Relaxed structures: P21/m HfS3(001) on Cmc21 Bi2SiO5(100)

3 cells of HfS3(001) on 2 of Bi2SiO5(100), with [100] along [001]; the film is strained by +4.2% and +1.5% in the plane and −1.2% along its normal. The learned potential PET-MAD placed the film on the substrate, for up to three pairs of terminations. DFT then relaxed up to 6 Å on each side of the interface, with the rest of the substrate held and the rest of the film rigid, and the same atoms of each slab alone.

The interface (24 Bi, 18 Hf, 60 O, 54 S and 12 Si atoms), relaxed in r2SCAN+rVV10:
168
Lattice="5.3101 0 0 0 10.934 0 0 0 61.44" pbc="T T F"
O 4.332 0.545 6.558
O 1.677 4.925 6.558
O 4.332 6.012 6.558
O 1.677 10.392 6.558
Bi 2.576 0.997 7.546
Bi 5.229 4.471 7.545
Bi 2.576 6.464 7.546
Bi 5.229 9.938 7.545
O 0.497 0.622 8.982
O 3.154 4.851 8.985
O 0.497 6.089 8.982
O 3.154 10.318 8.985
O 4.14 2.574 9.888
O 1.484 2.9 9.888
O 4.14 8.041 9.888
O 1.484 8.367 9.888
Si 0.269 1.761 10.1
Si 2.924 3.71 10.1
Si 0.269 7.228 10.1
Si 2.924 9.177 10.1
O 0.339 1.185 11.606
O 2.995 4.289 11.604
O 0.339 6.652 11.606
O 2.995 9.756 11.604
Bi 2.676 1.211 12.619
Bi 0.021 4.256 12.619
Bi 2.676 6.678 12.619
Bi 0.021 9.723 12.619
O 4.106 0.052 13.902
O 1.451 2.681 13.914
O 4.106 2.786 13.914
O 1.451 5.415 13.902
O 4.106 5.519 13.902
O 1.451 8.148 13.914
O 4.106 8.253 13.914
O 1.451 10.882 13.902
Bi 0.021 1.523 15.197
Bi 2.676 3.944 15.197
Bi 0.021 6.99 15.197
Bi 2.676 9.411 15.197
O 3.047 1.783 16.302
O 0.392 3.684 16.302
O 3.047 7.25 16.302
O 0.392 9.151 16.302
O 1.522 0.13 17.691
Si 2.939 0.979 17.691
Si 0.284 4.488 17.691
O 4.177 5.337 17.691
O 1.522 5.597 17.691
Si 2.939 6.446 17.691
Si 0.284 9.955 17.691
O 4.177 10.804 17.691
O 3.047 1.783 19.081
O 0.392 3.684 19.081
O 3.047 7.25 19.081
O 0.392 9.151 19.081
Bi 0.021 1.523 20.186
Bi 2.676 3.944 20.186
Bi 0.021 6.99 20.186
Bi 2.676 9.411 20.186
O 4.106 0.052 21.481
O 1.451 2.681 21.469
O 4.106 2.786 21.469
O 1.451 5.415 21.481
O 4.106 5.519 21.481
O 1.451 8.148 21.469
O 4.106 8.253 21.469
O 1.451 10.882 21.481
Bi 2.676 1.211 22.764
Bi 0.021 4.256 22.764
Bi 2.676 6.678 22.764
Bi 0.021 9.723 22.764
O 0.303 1.176 23.734
O 2.964 4.287 23.739
O 0.334 6.672 23.793
O 2.994 9.74 23.799
Si 0.241 1.746 25.238
Si 2.898 3.709 25.24
Si 0.29 7.226 25.311
Si 2.945 9.183 25.316
O 4.116 2.567 25.446
O 1.461 2.886 25.44
O 1.53 8.334 25.548
O 4.185 8.073 25.551
O 0.49 0.613 26.355
O 3.138 4.83 26.369
O 0.51 6.053 26.402
O 3.159 10.348 26.416
Bi 2.544 1.121 27.772
Bi 5.219 4.354 27.774
Bi 2.538 6.383 27.889
Bi 5.192 10.036 27.909
O 4.337 0.753 28.75
O 1.674 4.771 28.784
O 4.337 5.873 28.78
O 1.68 10.54 28.807
S 3.084 2.839 31.473
S 5.166 2.872 31.458
S 3.104 6.537 31.497
S 5.14 10.1 31.474
S 5.182 6.512 31.561
S 3.063 10.135 31.573
Hf 4.144 1.031 33.023
Hf 4.117 4.681 33.026
Hf 4.128 8.322 33.08
S 1.476 1.034 33.89
S 1.472 4.676 33.89
S 1.473 8.322 33.911
S 4.13 2.854 34.855
S 4.121 6.482 34.888
S 4.141 10.163 34.883
Hf 1.474 2.854 35.728
Hf 1.474 6.498 35.728
Hf 1.474 10.143 35.728
S 2.514 1.019 37.262
S 0.435 1.052 37.265
S 0.435 4.697 37.265
S 2.514 4.663 37.262
S 0.435 8.341 37.265
S 2.514 8.308 37.262
S 3.932 2.839 40.3
S 1.854 2.859 40.319
S 1.854 6.504 40.319
S 3.932 6.484 40.3
S 1.854 10.149 40.319
S 3.932 10.129 40.3
Hf 2.9 1.028 41.847
Hf 2.9 4.673 41.847
Hf 2.9 8.317 41.847
S 0.247 1.032 42.707
S 0.247 4.676 42.707
S 0.247 8.321 42.707
S 2.902 2.85 43.677
S 2.902 6.495 43.677
S 2.902 10.139 43.677
Hf 0.246 2.854 44.54
Hf 0.246 6.498 44.54
Hf 0.246 10.143 44.54
S 1.286 1.019 46.074
S 4.517 1.052 46.077
S 1.286 4.663 46.074
S 4.517 4.697 46.077
S 1.286 8.308 46.074
S 4.517 8.341 46.077
S 2.704 2.839 49.112
S 0.626 2.859 49.131
S 0.626 6.504 49.131
S 2.704 6.484 49.112
S 0.626 10.149 49.131
S 2.704 10.129 49.112
Hf 1.672 1.028 50.659
Hf 1.672 4.673 50.659
Hf 1.672 8.317 50.659
S 4.331 1.027 51.514
S 4.331 4.671 51.514
S 4.331 8.316 51.514
S 1.677 2.849 52.481
S 1.677 6.494 52.481
S 1.677 10.138 52.481
Hf 4.33 2.85 53.341
Hf 4.33 6.495 53.341
Hf 4.33 10.139 53.341
S 0.054 1.019 54.883
S 3.287 1.036 54.874
S 0.054 4.663 54.883
S 3.287 4.68 54.874
S 0.054 8.308 54.883
S 3.287 8.325 54.874

The strained slab of P21/m HfS3(001) alone (18 Hf and 54 S atoms), relaxed in r2SCAN+rVV10:
72
Lattice="5.3101 0 0 0 10.934 0 0 0 38.4" pbc="T T F"
S 5.18 2.848 7.511
S 3.102 2.863 7.52
S 3.102 6.507 7.519
S 5.181 6.492 7.511
S 5.181 10.137 7.511
S 3.102 10.152 7.52
Hf 4.145 1.033 9.053
Hf 4.146 4.678 9.053
Hf 4.146 8.322 9.053
S 1.491 1.032 9.912
S 1.491 4.676 9.911
S 1.491 8.321 9.912
S 4.146 2.855 10.878
S 4.146 6.499 10.878
S 4.146 10.144 10.878
Hf 1.485 2.853 11.735
Hf 1.485 6.498 11.735
Hf 1.485 10.143 11.735
S 2.524 1.018 13.268
S 0.445 1.052 13.272
S 0.445 4.697 13.272
S 2.524 4.663 13.268
S 0.445 8.341 13.272
S 2.524 8.308 13.268
S 3.942 2.839 16.307
S 1.865 2.859 16.325
S 1.865 6.504 16.325
S 3.942 6.484 16.307
S 1.865 10.148 16.325
S 3.942 10.129 16.307
Hf 2.91 1.028 17.853
Hf 2.91 4.672 17.853
Hf 2.91 8.317 17.853
S 0.257 1.032 18.714
S 0.257 4.676 18.714
S 0.257 8.321 18.714
S 2.912 2.85 19.684
S 2.912 6.495 19.684
S 2.912 10.139 19.684
Hf 0.257 2.853 20.547
Hf 0.257 6.498 20.547
Hf 0.257 10.143 20.547
S 1.296 1.018 22.081
S 4.527 1.052 22.084
S 1.296 4.663 22.081
S 4.527 4.697 22.084
S 1.296 8.308 22.081
S 4.527 8.341 22.084
S 2.714 2.839 25.119
S 0.636 2.859 25.137
S 0.636 6.504 25.137
S 2.714 6.484 25.119
S 0.636 10.148 25.137
S 2.714 10.129 25.119
Hf 1.682 1.028 26.665
Hf 1.682 4.672 26.665
Hf 1.682 8.317 26.665
S 4.342 1.026 27.521
S 4.342 4.671 27.521
S 4.342 8.316 27.521
S 1.687 2.849 28.488
S 1.687 6.494 28.488
S 1.687 10.138 28.488
Hf 4.34 2.85 29.348
Hf 4.34 6.495 29.348
Hf 4.34 10.139 29.348
S 0.065 1.019 30.889
S 3.297 1.036 30.881
S 0.065 4.663 30.889
S 3.297 4.68 30.881
S 0.065 8.308 30.889
S 3.297 8.325 30.881
